Relaxed surfaces of HfSiO4 (I41/amd)

Miller indices refer to the conventional cell with roughly a = 6.5 Å, c = 6.0 Å. A slab's termination, or an adsorbate's site, needn't be the most stable one. Unless it was free, the lattice is the bulk crystal's, which may come from another functional.

A (213) slab (14 Hf, 56 O and 14 Si atoms), relaxed in r2SCAN+rVV10:
84
Lattice="5.518 0 0 -1.6128 14.1504 0 0 0 26.4612" pbc="T T F"
O 2.899 9.284 6.483
O 0.441 10.511 6.904
Si 1.799 9.897 7.474
Hf -1.075 9.443 7.738
O 1.95 3.224 7.9
O 4.868 4.091 7.923
O 4.299 0.827 8.201
O 4.067 7.711 8.537
O 1.102 8.743 8.511
O 2.899 10.702 8.454
Hf 3.681 2.773 8.587
O 2.195 5.876 9.082
Hf 0.894 4.329 9.178
Si 2.843 13.938 9.371
Si 3.524 6.598 9.57
O 1.695 12.782 9.553
O -0.622 9.995 9.815
O -1.295 13.134 9.76
O 4.784 5.664 10.033
Si 0.684 9.037 10.075
O -0.226 2.762 10.16
O 2.617 3.228 10.359
Hf 3.354 11.242 10.511
O 3.98 0.67 10.788
O 1.905 9.844 10.773
O 3.325 7.298 11.086
Hf 0.547 13.472 11.128
O 0.561 7.871 11.174
Si 5.125 1.751 11.373
O 1.053 4.806 11.494
O 0.958 0.866 11.63
Si 2.353 3.912 11.793
O -0.368 11.825 11.77
O 2.379 12.384 11.983
Hf -0.429 6.134 12.064
O 3.608 4.721 12.402
O 3.734 9.986 12.422
Hf 2.321 8.381 12.483
O 4.894 2.241 12.889
O 2.182 2.852 13.035
Si -0.472 10.727 12.977
O 0.857 9.838 13.245
O 1.006 14 13.159
O 1.294 6.836 13.369
Si 2.336 13.112 13.427
O 4.1 7.447 13.515
Hf 1.155 1.307 13.921
O -0.132 4.967 14.002
O 3.647 13.852 13.982
Hf 3.905 3.554 14.34
O -0.515 11.455 14.421
Si 1.123 5.777 14.611
O 2.232 12.014 14.634
O 2.518 8.822 14.774
O 2.423 4.882 14.91
Si 3.869 7.937 15.031
O 2.915 1.817 15.23
O 0.151 2.39 15.318
Hf 1.317 10.367 15.276
O -0.504 9.018 15.616
O -0.041 13.995 15.631
Hf 4.027 12.596 15.893
O 0.859 6.46 16.045
O 3.702 6.926 16.244
Si 2.792 0.651 16.329
O 4.21 4.024 16.371
O 3.158 10.704 16.644
O 2.485 13.843 16.589
Si -0.048 3.09 16.834
O 0.169 11.056 16.851
Si -0.98 9.9 17.033
Hf 2.582 5.359 17.226
O 1.281 3.812 17.322
Hf -0.205 6.915 17.817
O 2.374 0.946 17.893
O 4.927 1.977 17.867
O -1.035 13.136 17.95
O -0.822 8.861 18.203
O 4.126 5.597 18.481
O 1.526 6.465 18.504
Hf 4.551 0.245 18.666
Si 0.064 13.942 18.93
O 1.422 13.328 19.5
O 0.577 0.404 19.921
